Relaxed structures: RuAl(110) on Zr-ended SrZrO3(101) (orthorhombic perovskite structure)

The metal film is strained to fit the substrate, and the learned potential PET-MAD placed it. DFT then relaxed the substrate's upper half and the film's two nearest planes, with the rest of the film rigid.

The substrate's slab alone (24 O, 8 Sr and 8 Zr atoms), relaxed in r2SCAN+rVV10:
40
Lattice="0 8.1875 0 -8.2028 0 0 0 0 26.2211" pbc="T T F"
O -3.817 0.35 5.502
O -3.817 3.743 5.502
O -0.202 4.5 5.5
Sr -6.499 6.141 5.531
Sr -2.002 6.142 5.512
O -0.201 7.784 5.501
Sr -5.771 2.047 5.718
Sr -1.976 2.047 5.717
O -7.9 2.047 7.051
O -6.089 4.44 7.231
O -6.089 7.843 7.231
O -3.619 6.141 7.321
Zr -8.147 0.014 7.489
Zr -8.147 4.08 7.487
Zr -4.026 4.1 7.489
Zr -4.026 8.182 7.489
O -1.981 0.325 7.832
O -4.417 2.047 7.766
O -1.981 3.769 7.832
O -0.16 6.141 7.92
Sr -6.216 6.14 9.538
O -7.797 0.318 9.567
O -7.798 3.776 9.567
O -4.303 4.422 9.605
Sr -2.05 6.14 9.644
O -4.304 7.859 9.605
Sr -1.929 2.046 9.819
Sr -5.959 2.047 9.867
O -1.962 4.172 11.273
O -8.056 6.14 11.287
O -1.962 8.108 11.271
O -3.918 2.046 11.385
Zr -8.086 0.026 11.507
Zr -8.086 4.066 11.507
Zr -4.04 4.166 11.555
Zr -4.04 8.115 11.555
O -6.065 0.108 11.788
O -0.097 2.046 11.789
O -6.065 3.984 11.788
O -3.976 6.14 12.006

The strained film alone (24 Al and 24 Ru atoms), relaxed in r2SCAN+rVV10:
48
Lattice="0 8.1875 0 -8.2028 0 0 0 0 26.2211" pbc="T T F"
Al -6.301 2.407 14.017
Al -3.567 2.407 14.017
Al -0.832 2.407 14.017
Al -6.301 6.5 14.017
Al -3.567 6.5 14.017
Al -0.832 6.5 14.017
Ru -7.668 0.359 14.119
Ru -4.934 0.359 14.119
Ru -2.2 0.359 14.119
Ru -7.668 4.453 14.119
Ru -4.934 4.453 14.119
Ru -2.2 4.453 14.119
Al -6.302 0.357 16.303
Al -3.568 0.357 16.303
Al -0.834 0.357 16.303
Ru -7.669 2.404 16.259
Ru -4.935 2.404 16.259
Ru -2.201 2.404 16.259
Al -6.302 4.451 16.303
Al -3.568 4.451 16.303
Al -0.834 4.451 16.303
Ru -7.669 6.498 16.259
Ru -4.935 6.498 16.259
Ru -2.201 6.498 16.259
Ru -7.67 0.357 18.446
Ru -4.936 0.357 18.446
Ru -2.202 0.357 18.446
Al -6.303 2.404 18.445
Al -3.569 2.404 18.445
Al -0.835 2.404 18.445
Ru -7.67 4.451 18.446
Ru -4.936 4.451 18.446
Ru -2.202 4.451 18.446
Al -6.303 6.498 18.445
Al -3.569 6.498 18.445
Al -0.835 6.498 18.445
Al -6.303 0.357 20.551
Al -3.569 0.357 20.551
Al -0.835 0.357 20.551
Ru -7.67 2.404 20.551
Ru -4.936 2.404 20.551
Ru -2.202 2.404 20.551
Al -6.303 4.451 20.551
Al -3.569 4.451 20.551
Al -0.835 4.451 20.551
Ru -7.67 6.498 20.551
Ru -4.936 6.498 20.551
Ru -2.202 6.498 20.551
